Relaxed point defects in SbTbTe (P4/nmm)

Each is one defect in a periodic cell, named by the atoms that it adds and removes. Nearby atoms may have rearranged, and its site needn't be the most stable one. Unless it was free, the lattice is the bulk crystal's, which may come from another functional.

One interstitial H atom (HSb4Tb4Te4), relaxed in r2SCAN+rVV10 with the lattice free:
13
Lattice="-4.389 -4.209 0 0 -4.209 9.2428 0 16.8359 -18.4857" pbc="T T T"
Te -3.384 9.431 -12.828
Tb -1.168 11.498 -11.891
Sb -3.362 7.327 -9.365
Sb -1.168 9.431 -9.333
Tb -3.479 5.222 -6.798
Te -1.168 7.266 -5.887
Te -3.341 1.013 -3.586
Tb -1.168 3.155 -2.648
H -1.168 1.013 -1.688
Sb -3.362 -1.091 -0.122
Sb -1.168 1.013 0.118
Tb -3.245 -3.196 2.445
Te -1.168 -1.03 3.356
